Relaxed point defects in Ba3PtO4 (Cmm2)

Each is one defect in a periodic cell, named by the atoms that it adds and removes. Nearby atoms may have rearranged, and its site needn't be the most stable one. Unless it was free, the lattice is the bulk crystal's, which may come from another functional.

One O vacancy (Ba48O63Pt16, charge +2), relaxed in r2SCAN:
127
Lattice="7.9798 0 7.9131 -7.9798 0 7.9131 3.9899 -19.0035 3.9565" pbc="T T T"
O 1.999 -9.505 2.007
Ba 2.017 -6.694 2.007
O 0.002 -2.21 2.271
Ba 3.826 -9.508 3.819
Ba -0.004 0 3.845
O 4.028 -12.176 4.017
Ba -0.042 -9.491 4.026
O 0.017 -6.792 3.958
O 4.022 -6.825 4.009
Ba 3.977 -15.017 4.082
Ba -0.002 -3.999 4.097
O -3.989 -1.908 5.538
O 3.992 -1.906 5.534
O -1.899 0 5.671
O 1.89 -0.001 5.673
Pt 1.985 -16.933 5.909
O 2.049 -4.12 5.947
Pt -2.003 -2.07 5.908
Pt 2.007 -2.07 5.907
O 1.948 -14.884 5.951
Ba 5.999 -12.4 5.96
Ba 1.994 -12.253 5.963
O -1.995 -9.504 5.963
O 2.057 -9.504 5.958
Ba 2.007 -6.757 5.964
Ba -2.001 -6.723 5.96
Ba 5.976 -6.604 5.958
O -2.039 -4.117 5.953
O 5.934 -4.123 5.953
O 3.991 -16.781 6.221
O 0.002 -2.21 6.224
Ba -3.988 -0.005 7.657
Ba -0.004 -15.048 7.833
Ba -3.986 -3.952 7.833
Ba 3.978 -3.931 7.846
Ba -0.002 0 7.8
O 0.013 -12.21 7.948
O 4.033 -12.174 7.895
O 7.948 -12.171 7.901
Ba -3.945 -9.504 7.902
Ba -0.037 -9.49 7.897
O -4.001 -6.787 7.945
O 0.013 -6.792 7.945
O 4.022 -6.826 7.899
O 7.935 -6.825 7.889
Ba -0.006 -3.997 8.045
Ba 3.98 -15.01 8.056
Ba 3.819 -9.506 8.107
Ba 8.158 -9.489 8.103
Ba 7.988 -3.992 8.056
O 0 -17.086 9.495
O 7.978 -17.11 9.494
O -3.989 -1.912 9.493
O 3.992 -1.892 9.499
O -1.897 0.001 9.628
O 1.894 0.002 9.626
O 6.089 0.002 9.626
O 5.988 -9.505 9.847
Pt -1.985 -16.936 9.868
Pt 1.986 -16.937 9.865
Pt 5.993 -16.934 9.86
O -1.952 -14.886 9.916
O 1.948 -14.89 9.91
O 6.033 -14.884 9.895
O 9.923 -14.898 9.909
Ba -1.987 -12.251 9.925
Ba 1.983 -12.312 9.921
Ba 5.992 -12.25 9.912
Ba 9.966 -12.315 9.914
O 1.993 -9.504 9.919
Ba -1.996 -6.757 9.925
Ba 5.981 -6.758 9.912
Ba 2.013 -6.695 9.915
O -5.937 -4.107 9.908
O -2.039 -4.118 9.917
O 2.044 -4.112 9.909
O 5.937 -4.119 9.896
Pt -5.974 -2.061 9.866
Pt -2.005 -2.068 9.869
Pt 2.008 -2.064 9.865
Pt 5.977 -2.069 9.86
O -1.993 -9.505 9.98
O 3.99 -16.792 10.186
O 0.002 -2.208 10.173
Ba 7.975 -18.997 11.62
Ba -3.99 -0.001 11.614
Ba 0.171 -9.489 11.735
Ba 0.003 -15.063 11.786
Ba 7.966 -15.049 11.8
Ba -3.992 -3.937 11.787
Ba 4.001 -3.949 11.797
O -0.033 -12.172 11.927
O 3.976 -12.205 11.876
O 7.995 -12.21 11.878
Ba 4.038 -9.504 11.938
O -0.04 -6.824 11.928
O 3.977 -6.788 11.878
Ba 3.991 -15.001 12.009
Ba 0.013 -3.985 11.997
O -0.002 -17.094 13.444
O 7.98 -17.094 13.453
O -2.1 -18.994 13.58
O -1.887 -0.01 13.577
O 1.897 -0.002 13.584
Pt -1.985 -16.937 13.821
Pt 1.983 -16.934 13.821
Pt 5.994 -16.934 13.821
Pt -2.004 -2.066 13.823
Pt 2.007 -2.072 13.823
O -1.946 -14.88 13.864
O 1.941 -14.884 13.862
O 6.028 -14.886 13.865
Ba 1.987 -12.252 13.876
Ba 5.999 -12.285 13.872
O 1.939 -9.505 13.868
Ba 2.002 -6.757 13.874
O 2.042 -4.121 13.864
O 3.988 -16.79 14.134
O 0 -2.223 14.135
Ba 7.981 -19 15.576
Ba 3.996 -18.997 15.707
Ba -0.001 -0.002 15.708
Ba 0.01 -15.067 15.758
O 3.978 -12.206 15.86
Ba 3.996 -15.003 15.957
Pt 1.981 -16.944 17.779
O 3.987 -16.795 18.081

One O vacancy (Ba48O63Pt16, charge +1, atomic moments summing to 0.3 μB), relaxed in r2SCAN:
127
Lattice="7.9798 0 7.9131 -7.9798 0 7.9131 3.9899 -19.0035 3.9565" pbc="T T T"
O 1.998 -9.501 2.003
Ba 2.011 -6.727 2.006
O 0.001 -2.209 2.278
Ba -0.002 0.001 3.844
Ba 3.883 -9.509 3.875
O 4.009 -12.207 3.993
Ba -0.023 -9.495 4.008
O 0.008 -6.785 3.968
O 4.005 -6.793 3.992
Ba 3.981 -15.002 4.087
Ba -0.001 -4.011 4.097
O -3.988 -1.906 5.534
O 3.991 -1.908 5.534
O -1.897 0 5.671
O 1.892 -0.001 5.673
Pt 1.984 -16.931 5.907
O 2.045 -4.121 5.949
Pt -2.004 -2.072 5.907
Pt 2.006 -2.073 5.905
O 1.947 -14.883 5.951
Ba 5.999 -12.331 5.96
Ba 1.99 -12.242 5.96
O -1.995 -9.5 5.959
O 2.021 -9.501 5.958
Ba 2.007 -6.761 5.961
Ba -2.001 -6.742 5.961
Ba 5.978 -6.67 5.959
O -2.04 -4.119 5.952
O 5.939 -4.123 5.953
O 3.99 -16.787 6.226
O 0.002 -2.212 6.23
Ba -3.989 -0.002 7.657
Ba -0.004 -15.036 7.836
Ba -3.987 -3.967 7.836
Ba 3.984 -3.953 7.844
Ba -0.001 -0.001 7.801
O 0.008 -12.225 7.941
O 4.008 -12.206 7.917
O 7.969 -12.208 7.92
Ba -3.96 -9.507 7.916
Ba -0.022 -9.495 7.912
O -3.995 -6.778 7.94
O 0.008 -6.784 7.938
O 4.003 -6.793 7.919
O 7.965 -6.797 7.916
Ba 3.881 -9.509 8.046
Ba 8.096 -9.494 8.044
Ba -0.004 -4.01 8.049
Ba 3.984 -14.999 8.054
Ba 7.984 -4.005 8.055
O 0 -17.089 9.491
O 7.978 -17.103 9.492
O -3.99 -1.913 9.49
O 3.991 -1.895 9.495
O -1.898 0.001 9.629
O 1.892 0.001 9.63
O 6.089 0.001 9.627
Pt -1.984 -16.932 9.864
Pt 1.986 -16.933 9.864
Pt 5.992 -16.931 9.861
O -1.952 -14.884 9.912
O 1.948 -14.885 9.909
O 6.029 -14.883 9.9
O 9.924 -14.888 9.908
Ba 1.986 -12.275 9.919
Ba 9.966 -12.276 9.915
Ba -1.985 -12.241 9.919
Ba 5.994 -12.24 9.914
O -1.992 -9.5 9.938
O 1.996 -9.5 9.914
O 5.987 -9.5 9.889
Ba -1.997 -6.761 9.919
Ba 5.98 -6.761 9.913
Ba 2.012 -6.726 9.916
O -5.939 -4.116 9.907
O -2.04 -4.119 9.913
O 2.044 -4.116 9.907
O 5.938 -4.119 9.902
Pt -5.975 -2.069 9.863
Pt -2.005 -2.071 9.866
Pt 2.007 -2.069 9.863
Pt 5.977 -2.071 9.861
O 3.989 -16.794 10.193
O 0.002 -2.21 10.179
Ba 7.977 -18.999 11.615
Ba -3.991 -0.001 11.613
Ba 0.001 -15.046 11.789
Ba 7.97 -15.036 11.798
Ba 0.116 -9.493 11.79
Ba -3.992 -3.958 11.79
Ba 3.996 -3.964 11.797
O -0.014 -12.209 11.906
O 3.985 -12.218 11.882
O 7.987 -12.224 11.886
Ba 4.021 -9.507 11.919
O -0.013 -6.797 11.904
O 3.986 -6.778 11.885
Ba 3.989 -14.993 12.01
Ba 0.009 -4.001 12.002
O -0.001 -17.095 13.447
O 7.979 -17.095 13.447
O -2.094 -19 13.582
O -1.894 -0.003 13.583
O 1.897 -0.001 13.584
Pt -1.986 -16.932 13.818
Pt 1.984 -16.931 13.82
Pt 5.994 -16.931 13.819
Pt -2.004 -2.071 13.82
Pt 2.007 -2.073 13.82
O -1.95 -14.88 13.863
O 1.944 -14.882 13.864
O 6.028 -14.883 13.864
Ba 5.998 -12.258 13.874
Ba 1.989 -12.241 13.873
O 1.975 -9.5 13.87
Ba 2.007 -6.76 13.873
O 2.042 -4.121 13.864
O 3.989 -16.792 14.143
O 0.001 -2.215 14.141
Ba 7.981 -19 15.572
Ba 3.991 -19 15.711
Ba 0 0.001 15.71
Ba 0.003 -15.048 15.756
O 3.985 -12.219 15.852
Ba 3.993 -14.994 15.962
Pt 1.981 -16.935 17.777
O 3.988 -16.793 18.088

One Ba vacancy (Ba47O64Pt16, charge -2), relaxed in r2SCAN:
127
Lattice="7.9798 0 7.9131 -7.9798 0 7.9131 3.9899 -19.0035 3.9565" pbc="T T T"
Ba 2.082 -6.844 2.08
O 0 -2.22 2.3
Ba -0.005 -0.033 3.867
O 3.991 -12.513 3.97
Ba 0.13 -9.494 3.989
O 0.007 -6.769 3.975
O 3.986 -6.479 3.985
Ba 3.988 -15.067 4.09
Ba 0.011 -4.049 4.101
O -3.988 -1.919 5.506
O 3.988 -1.841 5.606
O -1.904 -0.001 5.692
Pt 1.993 -16.922 5.922
Ba 2.065 -12.16 5.892
Ba 5.917 -12.161 5.89
Ba 2.078 -6.846 5.89
Ba 5.907 -6.847 5.889
O -2.043 -4.133 5.94
Pt -2.006 -2.09 5.896
Pt 1.997 -2.083 5.911
O 1.964 -14.876 5.964
Ba -1.982 -6.815 5.981
O 2.036 -4.127 5.953
O 5.943 -4.13 5.955
O 1.855 -9.503 6.1
O 6.125 -9.505 6.103
O 3.991 -16.86 6.325
O -0.005 -2.209 6.257
Ba 0.001 -14.981 7.836
Ba 3.993 -9.506 7.809
Ba -3.991 -4.006 7.842
Ba 3.988 -4.002 7.829
O 0.006 -12.282 7.938
O 7.976 -12.283 7.937
O 3.99 -12.228 7.928
Ba 0.004 -9.496 7.938
Ba 7.979 -9.496 7.937
O -3.99 -6.761 7.941
O 3.987 -6.763 7.93
O -0.005 -6.732 7.937
O 7.979 -6.735 7.928
Ba 3.989 -14.962 8.057
Ba -3.989 -9.505 8.08
Ba -0.001 -4.056 8.055
Ba 7.979 -4.06 8.05
O 0.008 -17.095 9.466
O 7.969 -17.091 9.471
O -3.989 -1.897 9.464
O 3.989 -1.917 9.468
O 5.879 -18.998 9.645
O -6.086 -0.001 9.627
O 6.076 -0.004 9.628
Pt -1.971 -16.926 9.841
O -1.846 -9.501 9.774
O 9.828 -9.503 9.777
Pt -5.981 -2.084 9.84
Pt -1.997 -2.08 9.841
Pt 1.988 -16.917 9.862
Pt 5.988 -16.914 9.866
O -1.946 -14.882 9.892
O 1.948 -14.873 9.912
O 6.027 -14.869 9.915
O 9.919 -14.88 9.895
Ba 1.971 -12.189 9.902
Ba 6.01 -12.188 9.901
O 2.011 -9.501 9.939
O 5.967 -9.501 9.933
Ba 1.99 -6.815 9.903
Ba 5.994 -6.815 9.9
O -5.939 -4.131 9.889
O -2.038 -4.126 9.893
O 2.035 -4.129 9.903
O 5.937 -4.134 9.902
Pt 2 -2.085 9.855
Pt 5.977 -2.089 9.853
Ba -2.065 -12.157 9.992
Ba 10.046 -12.158 9.993
Ba -2.076 -6.844 9.991
O 3.988 -16.79 10.224
O -0.001 -2.194 10.231
Ba 0 -19.002 11.599
Ba 7.976 -18.988 11.617
Ba 3.992 -0.001 11.599
Ba 3.989 -19.001 11.768
Ba -0.015 -14.997 11.793
Ba 7.99 -14.991 11.796
Ba 3.988 -4.013 11.788
Ba -3.991 -3.908 11.79
O -0.006 -12.241 11.894
O 3.991 -12.247 11.891
O 7.986 -12.238 11.896
Ba -0.128 -9.496 11.9
Ba 3.992 -9.507 11.895
O -0.006 -6.77 11.887
O 3.991 -6.741 11.89
Ba 3.987 -14.949 12.015
Ba -0.011 -4.042 12.014
O -0.005 -17.094 13.422
O 7.984 -17.068 13.437
O 2.093 -18.997 13.597
O 5.894 -18.999 13.597
O -1.901 -0.004 13.583
O 1.912 -0.009 13.588
Pt -1.99 -16.923 13.829
Pt 1.981 -16.913 13.809
Pt 5.992 -16.911 13.813
Pt -2 -2.085 13.82
Pt 2.008 -2.092 13.804
O -1.962 -14.876 13.87
O 1.939 -14.869 13.855
O 6.028 -14.868 13.858
Ba 1.966 -12.187 13.891
Ba 6.015 -12.185 13.895
O 2.017 -9.501 13.856
O 5.965 -9.5 13.856
Ba 1.987 -6.816 13.89
O 2.041 -4.137 13.854
O 3.987 -16.78 14.167
O 0.005 -2.203 14.167
Ba -0.004 -19 15.565
Ba 3.993 -18.987 15.724
Ba -0.001 -0.005 15.71
Ba -0.007 -14.98 15.75
O 3.99 -12.226 15.855
Ba 3.986 -14.957 15.974
Pt 1.97 -16.925 17.757
O 3.989 -16.842 18.031

One Pt vacancy (Ba48O64Pt15, charge -2), loosely relaxed in r2SCAN:
127
Lattice="7.9798 0 7.9131 -7.9798 0 7.9131 3.9899 -19.0035 3.9565" pbc="T T T"
Ba 2.002 -6.821 2.012
O 2.021 -4.307 2.005
O -0.008 -2.205 2.307
O 3.963 -12.172 3.966
Ba -0.001 -9.537 3.98
Ba 3.982 -9.496 3.972
O -0.018 -6.801 3.991
O 3.992 -6.764 3.975
Ba 0.012 -4.016 4.107
Ba 4.1 -15.03 4.19
O 3.99 -1.87 5.49
O -3.992 -1.85 5.572
O -1.839 -0.005 5.647
O 1.845 0 5.703
Pt 1.962 -16.918 5.93
O -1.992 -9.512 5.949
O 5.982 -9.334 5.948
O 5.918 -4.102 5.935
Pt -2.002 -2.056 5.92
Pt 2.01 -2.063 5.909
O 3.94 -16.899 6.04
O 1.951 -14.869 5.964
Ba 2.007 -12.247 5.953
Ba 5.997 -12.073 5.966
O 1.994 -9.491 5.956
Ba -2.001 -6.775 5.965
Ba 2.001 -6.761 5.953
Ba 5.973 -6.726 5.962
O -2.051 -4.119 5.959
O 2.053 -4.118 5.954
O 0.005 -2.222 6.27
Ba 4.042 -18.934 7.709
Ba 4.006 0.002 7.663
Ba -3.998 -3.996 7.843
Ba 3.994 -3.961 7.836
Ba 0.007 -15.061 7.857
Ba 4.054 -15.036 7.87
O -0.006 -12.249 7.928
O 3.954 -12.176 7.949
Ba -3.983 -9.532 7.935
Ba 0.004 -9.528 7.941
Ba 3.981 -9.489 7.947
Ba 7.988 -9.485 7.943
O -3.974 -6.795 7.925
O 0.005 -6.789 7.93
O 7.984 -6.776 7.926
O 3.977 -6.743 7.944
Ba 0.002 -4.024 8.062
Ba 7.983 -4.032 8.073
O -0.014 -17.151 9.538
O 7.979 -17.126 9.462
O -3.984 -1.991 9.505
O 3.987 -1.904 9.498
O -1.953 -0.028 9.617
O 1.869 -0.012 9.636
O -6.011 -0.237 9.729
O 6.02 -0.013 9.66
Pt -5.986 -2.214 9.825
Pt -1.999 -16.931 9.863
Pt 1.969 -16.942 9.879
Pt 6.007 -16.937 9.869
O -1.94 -14.889 9.898
O 1.907 -14.9 9.929
O 6.05 -14.896 9.889
O 9.898 -14.887 9.857
Ba -1.976 -12.266 9.944
Ba 1.98 -12.298 9.912
Ba 5.997 -12.28 9.873
Ba 9.962 -12.285 9.91
O -1.989 -9.507 9.912
O 2.001 -9.482 9.908
O 5.982 -9.506 9.906
O 9.974 -9.548 9.906
Ba -2.008 -6.771 9.914
Ba 2.013 -6.755 9.926
Ba 5.979 -6.762 9.926
O -2.018 -4.15 9.915
O 2.047 -4.125 9.915
O 5.93 -4.139 9.918
Pt -1.991 -2.104 9.855
Pt 2.002 -2.075 9.865
Pt 5.972 -2.091 9.87
O 3.99 -16.71 10.003
O 0.006 -2.193 10.226
Ba 3.969 -18.971 11.743
Ba -0.054 -18.946 11.758
Ba 8.006 -15.034 11.776
Ba -4.007 -3.962 11.775
Ba 3.988 -3.942 11.817
Ba -3.935 -18.94 11.884
Ba -0.091 -15.057 11.922
O 0.031 -12.167 11.876
O 4.002 -12.242 11.878
O 7.97 -12.238 11.891
Ba 0.018 -9.484 11.885
Ba 3.991 -9.537 11.892
O 0.018 -6.755 11.881
O 3.997 -6.762 11.892
Ba 3.986 -15.016 11.961
Ba -0.002 -4.007 12.034
O 7.948 -17.072 13.408
O 0.053 -16.968 13.639
Pt 2.029 -16.933 13.765
Pt 5.99 -16.933 13.807
O 1.993 -14.883 13.835
Pt -2.008 -2.056 13.823
Pt 1.997 -2.06 13.84
O 6.032 -14.887 13.85
O -1.972 -14.492 13.864
Ba 1.963 -12.262 13.868
Ba 5.998 -12.274 13.868
O 2.004 -9.496 13.861
Ba 2.016 -6.768 13.878
O 2.049 -4.117 13.864
O 4.029 -16.839 14.203
O -0.005 -2.216 14.193
Ba -0.071 -18.965 15.468
Ba 7.98 -18.993 15.576
Ba -0.097 -15.09 15.612
Ba 3.954 -19 15.743
O 0.029 -12.168 15.843
O 4.005 -12.225 15.837
Ba 3.967 -14.996 15.967
O 5.836 -19 17.575
O 2.181 -18.997 17.698
Pt 1.979 -16.924 17.764
O 3.982 -16.776 18.125

One interstitial O atom (Ba48O65Pt16, charge -2), relaxed in r2SCAN:
129
Lattice="7.9798 0 7.9131 -7.9798 0 7.9131 3.9899 -19.0035 3.9565" pbc="T T T"
Ba 2.027 -6.812 2.008
O -0.002 -2.222 2.302
Ba 0.004 -0.01 3.845
O 4.007 -12.248 3.976
Ba 0.004 -9.507 3.996
Ba 3.972 -9.515 4.002
O 0.003 -6.757 3.968
O 3.951 -6.695 4.041
Ba 4.014 -14.965 4.086
Ba -0.002 -4.045 4.103
O -3.989 -1.887 5.532
O 3.992 -1.912 5.537
O -1.875 -0.014 5.665
O 1.913 -0.001 5.665
Pt 1.994 -16.94 5.872
O 1.969 -14.905 5.907
O 5.995 -9.489 5.944
O 5.951 -4.122 5.946
Pt -2.002 -2.083 5.897
Pt 2 -2.081 5.901
O 5.995 -14.909 5.984
Ba 1.989 -12.239 5.953
Ba 5.987 -12.238 5.974
O -1.981 -9.487 5.981
O 1.985 -9.489 5.981
Ba -2 -6.791 5.983
Ba 2.004 -6.792 5.984
Ba 5.98 -6.789 5.95
O -2.039 -4.126 5.956
O 2.033 -4.122 5.955
O 3.982 -16.818 6.268
O 0 -2.209 6.254
O 0.002 -12.493 7.559
Ba -0.002 -15.054 7.796
Ba -3.996 -3.979 7.833
Ba 3.997 -3.981 7.828
O 3.974 -12.245 7.944
Ba 0.002 -9.499 7.919
Ba 4.01 -9.513 7.925
Ba 7.981 -9.507 7.934
O 7.984 -6.757 7.949
O -4.03 -6.69 7.89
O 4.033 -6.695 7.89
O 7.979 -12.241 8.014
O 0.003 -6.723 7.967
Ba 3.961 -14.965 8.06
Ba 0 -4.027 8.068
Ba 7.982 -4.042 8.059
O 0 -17.18 9.509
O 7.979 -17.065 9.466
O -3.993 -1.904 9.496
O 3.996 -1.894 9.469
O -6.082 -0.019 9.617
O -1.901 0 9.609
O 1.898 -0.001 9.615
O 6.089 -0.019 9.623
Pt -1.977 -16.938 9.849
Pt 1.977 -16.939 9.85
Pt 5.988 -16.921 9.852
O -1.922 -14.903 9.9
O 1.921 -14.903 9.9
O 6.017 -14.881 9.9
O 9.936 -14.881 9.902
Ba -1.961 -12.202 9.917
Ba 1.961 -12.202 9.915
Ba 5.975 -12.222 9.919
Ba 9.985 -12.222 9.92
O 0.001 -10.799 9.936
O 6.069 -9.505 9.92
O 9.892 -9.505 9.918
O -2.457 -9.26 9.918
O 2.459 -9.261 9.921
Ba -2.017 -6.773 9.92
Ba 2.023 -6.774 9.921
Ba 5.958 -6.812 9.92
O -5.94 -4.137 9.909
O -2.048 -4.104 9.912
O 2.056 -4.105 9.905
O 5.936 -4.137 9.904
Pt -5.981 -2.091 9.862
Pt -2.005 -2.07 9.861
Pt 2.013 -2.07 9.852
Pt 5.978 -2.091 9.852
O 3.985 -16.802 10.202
O 0.004 -2.197 10.196
Ba -0.001 -19.001 11.622
Ba 7.981 -18.997 11.592
Ba -3.991 -0.001 11.614
Ba 3.992 -0.004 11.593
Ba 3.99 -19.001 11.752
Ba 0 -15.03 11.833
Ba 7.976 -14.999 11.786
O 7.981 -12.244 11.827
Ba -3.995 -3.985 11.799
Ba 3.996 -3.982 11.802
Ba -0.003 0.001 11.754
O 3.975 -12.245 11.886
Ba 0.003 -9.49 11.931
Ba 4.01 -9.513 11.914
O 0.002 -6.715 11.864
O 4.036 -6.692 11.948
Ba 3.962 -14.963 12
Ba 0.004 -4.023 12.002
O 0 -12.507 12.297
O 7.98 -17.1 13.414
O -0.002 -17.121 13.497
O -1.908 0 13.578
O 1.873 -0.014 13.58
Pt -2.002 -16.942 13.828
Pt 1.997 -16.933 13.829
Pt 5.987 -16.931 13.785
O 6.009 -14.895 13.822
Pt -1.995 -2.081 13.813
Pt 2.003 -2.083 13.809
O 1.979 -14.9 13.902
Ba 1.992 -12.238 13.886
Ba 5.993 -12.238 13.867
O 1.989 -9.49 13.859
Ba 2.006 -6.789 13.861
O 2.038 -4.127 13.858
O 3.996 -16.809 14.177
O 0.003 -2.201 14.181
Ba -0.003 -14.991 15.739
Ba 3.973 -9.513 15.837
O 4.008 -12.241 15.86
Ba 4.015 -14.96 15.973
Pt 1.99 -16.921 17.766
O 3.994 -16.798 18.11
Ba 3.991 -18.997 19.666

One interstitial Ba atom (Ba49O64Pt16, charge +2), loosely relaxed in r2SCAN:
129
Lattice="7.9798 0 7.9131 -7.9798 0 7.9131 3.9899 -19.0035 3.9565" pbc="T T T"
O -0.001 -2.043 1.753
O 1.987 -4.155 2.035
Pt 1.992 -2.117 2.066
Ba -0.003 -4.02 3.93
Ba -0.084 -9.389 4.045
O -0.018 -6.754 3.998
O 3.993 -6.778 3.969
Ba -0.002 -0.136 3.953
O 3.99 -12.272 4.132
Ba 3.983 -15.345 4.448
O -4.002 -2.002 5.703
O 4.001 -2.017 5.688
O -0.001 -2.211 5.809
O -2.017 -0.027 5.764
O 2.013 -0.026 5.764
O 2.013 -9.5 5.938
O 5.97 -9.479 5.935
Ba 2.022 -6.734 5.91
Ba 1.986 -12.258 5.953
Ba 5.988 -12.252 5.953
Ba -2.023 -6.746 5.963
O -2.028 -4.137 6.002
O 2.029 -4.134 5.994
O 5.976 -4.077 5.982
Pt -2.015 -2.097 6.03
Pt 2.015 -2.096 6.025
Pt 5.993 -2.041 6.009
Pt 1.965 -17.041 6.061
Pt 6 -17.041 6.063
O 1.975 -14.97 6.071
O 5.98 -14.966 6.075
O 3.983 -17.032 6.376
Ba 0.08 -9.387 7.839
Ba -0.003 -0.105 7.779
Ba -4.013 -0.015 7.792
Ba 4.011 -0.033 7.782
Ba -0.01 -15.071 7.867
O 0.097 -12.244 7.87
O 7.878 -12.225 7.861
Ba -3.991 -9.517 7.939
Ba 3.994 -9.472 7.883
O -3.993 -6.779 7.94
O 0.017 -6.757 7.923
O 3.996 -6.767 7.939
O 7.964 -6.74 7.911
Ba -3.995 -3.98 7.89
Ba 0.006 -4.007 7.896
Ba 3.999 -3.986 7.879
O 3.989 -12.227 7.961
Ba 3.986 -15.064 8.056
O -0.015 -17.059 9.629
O 7.992 -17.052 9.62
O 3.994 -2.052 9.66
O -3.995 -2.05 9.664
O 0.001 -2.046 9.732
O -5.967 -0.06 9.693
O -2.042 -0.072 9.663
O 2.02 -0.076 9.66
O 5.978 -0.063 9.697
O 3.988 -17.11 9.77
O -1.853 -14.806 9.936
O 9.829 -14.805 9.934
Ba -3.991 -13.488 9.916
Ba 2.147 -12.233 9.901
Ba 5.83 -12.234 9.905
Ba -1.31 -11.949 9.904
Ba 9.282 -11.948 9.897
O -1.965 -9.497 9.903
O 1.944 -9.546 9.907
O 6.038 -9.546 9.908
O 9.94 -9.496 9.902
Ba -5.981 -6.785 9.886
Ba -1.998 -6.788 9.887
Ba 2.015 -6.762 9.893
Ba 5.973 -6.761 9.889
Pt 1.971 -16.96 9.974
Pt 6.005 -16.96 9.97
Pt -2.001 -16.872 9.957
Pt 9.977 -16.871 9.954
O 1.972 -14.904 9.952
O 6 -14.904 9.951
O -1.998 -4.16 9.957
O 2.008 -4.163 9.957
O 5.987 -4.157 9.95
Pt -2.007 -2.127 9.976
Pt 2.008 -2.129 9.976
Pt 5.984 -2.119 9.981
Ba 0.001 -0.085 11.738
Ba 3.986 -15.073 11.787
Ba 0.013 -15.024 11.846
Ba 7.962 -15.038 11.842
Ba -3.995 -3.983 11.831
Ba 0.007 -4.004 11.837
Ba 3.997 -3.989 11.844
Ba -3.969 -0.044 11.772
Ba 3.963 -0.048 11.772
O 3.986 -12.26 11.868
Ba -3.989 -9.529 11.857
Ba 3.989 -9.474 11.91
O 0.022 -6.752 11.918
O 3.988 -6.781 11.887
O 0.098 -12.221 11.961
O 7.872 -12.229 11.953
Ba 0.084 -9.381 11.958
O 3.988 -17.101 13.464
O 7.979 -16.986 13.577
O -0.005 -16.892 13.643
O 0 -2.056 13.617
Pt 1.985 -17.038 13.834
Pt 5.993 -17.041 13.836
O 1.999 -14.965 13.818
O 5.991 -14.972 13.82
Ba -2.016 -6.719 13.818
Ba 1.998 -12.255 13.855
Ba 5.979 -12.263 13.859
O 2.017 -9.486 13.868
O 5.96 -9.51 13.871
Ba 2.025 -6.73 13.871
O 2.007 -4.08 13.906
Pt 1.986 -2.042 13.927
Ba 3.99 -15.347 15.434
O 3.983 -12.259 15.703
Ba -0.078 -9.377 15.746
Ba 0.004 -15.059 15.778
Ba -0.004 -3.983 15.79
Ba -0.002 -0.036 15.755
O 2.144 -18.941 17.629
O 5.835 -18.942 17.632
O 3.989 -16.467 17.858
